Relaxed structures from a DFT study of the reaction H* → H(g) (desorption of a radical) at a surface C atom on H-covered diamond(001)-2×1

They can include metastable forms and reference structures, such as a clean host or a free molecule. Learned potentials proposed many of the starting structures, and made any amorphous part.

A slab (C112H32), relaxed in r2SCAN+rVV10 with the first 48 atoms held:
144
Lattice="10.0618 0 0 0 10.0618 0 0 0 20" pbc="T T F"
H 0 2.59 6
H 2.515 2.59 6
H 5.031 2.59 6
H 7.546 2.59 6
H 0 4.957 6
H 2.515 4.957 6
H 5.031 4.957 6
H 7.546 4.957 6
H 0 7.62 6
H 2.515 7.62 6
H 5.031 7.62 6
H 7.546 7.62 6
H 0 9.988 6
H 2.515 9.988 6
H 5.031 9.988 6
H 7.546 9.988 6
C 0 2.973 7.01
C 2.515 2.973 7.01
C 5.031 2.973 7.01
C 7.546 2.973 7.01
C 0 4.573 7.01
C 2.515 4.573 7.01
C 5.031 4.573 7.01
C 7.546 4.573 7.01
C 0 8.004 7.01
C 2.515 8.004 7.01
C 5.031 8.004 7.01
C 7.546 8.004 7.01
C 0 9.604 7.01
C 2.515 9.604 7.01
C 5.031 9.604 7.01
C 7.546 9.604 7.01
C 1.258 0 7.785
C 3.773 0 7.785
C 6.289 0 7.785
C 8.804 0 7.785
C 1.258 2.515 7.785
C 3.773 2.515 7.785
C 6.289 2.515 7.785
C 8.804 2.515 7.785
C 1.258 5.031 7.785
C 3.773 5.031 7.785
C 6.289 5.031 7.785
C 8.804 5.031 7.785
C 1.258 7.546 7.785
C 3.773 7.546 7.785
C 6.289 7.546 7.785
C 8.804 7.546 7.785
C 1.265 1.258 8.622
C 3.766 1.258 8.622
C 6.296 1.258 8.622
C 8.796 1.258 8.622
C 1.265 6.289 8.622
C 3.766 6.289 8.622
C 6.296 6.289 8.622
C 8.797 6.289 8.622
C 1.267 3.773 8.782
C 3.764 3.773 8.782
C 6.298 3.773 8.782
C 8.794 3.773 8.782
C 1.267 8.804 8.782
C 3.764 8.804 8.782
C 6.298 8.804 8.782
C 8.794 8.804 8.782
C 0 1.258 9.498
C 5.031 1.258 9.498
C 0 6.289 9.498
C 5.031 6.289 9.498
C 2.515 1.258 9.598
C 7.546 1.258 9.598
C 0 3.773 9.586
C 5.031 3.773 9.586
C 2.515 6.289 9.598
C 7.546 6.289 9.598
C 0 8.804 9.586
C 5.031 8.804 9.586
C 2.515 3.773 9.686
C 7.546 3.773 9.686
C 2.515 8.804 9.686
C 7.546 8.804 9.686
C 0 0.015 10.393
C 5.031 0.015 10.393
C 0 2.501 10.393
C 5.031 2.501 10.393
C 0 5.046 10.393
C 5.031 5.046 10.393
C 0 7.532 10.393
C 5.031 7.532 10.393
C 2.516 0.013 10.572
C 7.546 0.013 10.572
C 2.515 2.503 10.572
C 7.546 2.503 10.572
C 2.515 5.043 10.572
C 7.546 5.043 10.572
C 2.515 7.534 10.572
C 7.546 7.534 10.572
C 1.169 0.014 11.383
C 3.862 0.014 11.382
C 6.2 0.014 11.382
C 8.893 0.014 11.382
C 1.169 2.501 11.382
C 3.862 2.501 11.383
C 6.2 2.501 11.382
C 8.893 2.501 11.382
C 1.169 5.045 11.382
C 3.862 5.045 11.382
C 6.2 5.045 11.383
C 8.893 5.045 11.383
C 1.169 7.532 11.382
C 3.862 7.532 11.383
C 6.2 7.532 11.383
C 8.893 7.532 11.383
C 0.812 1.258 12.207
C 4.219 1.258 12.206
C 5.843 1.258 12.207
C 9.25 1.258 12.207
C 0.813 3.773 12.179
C 4.218 3.773 12.179
C 5.844 3.773 12.179
C 9.249 3.773 12.179
C 0.812 6.289 12.207
C 4.219 6.289 12.206
C 5.843 6.289 12.207
C 9.25 6.289 12.207
C 0.813 8.804 12.179
C 4.218 8.804 12.179
C 5.844 8.804 12.179
C 9.249 8.804 12.179
H 1.247 1.258 13.212
H 3.784 1.258 13.211
H 6.278 1.258 13.212
H 8.815 1.258 13.212
H 1.237 3.773 13.188
H 3.794 3.773 13.188
H 6.268 3.773 13.189
H 8.825 3.773 13.189
H 1.247 6.289 13.212
H 3.784 6.289 13.211
H 6.278 6.289 13.212
H 8.815 6.289 13.212
H 1.237 8.804 13.189
H 3.794 8.804 13.189
H 6.268 8.804 13.189
H 8.825 8.804 13.189
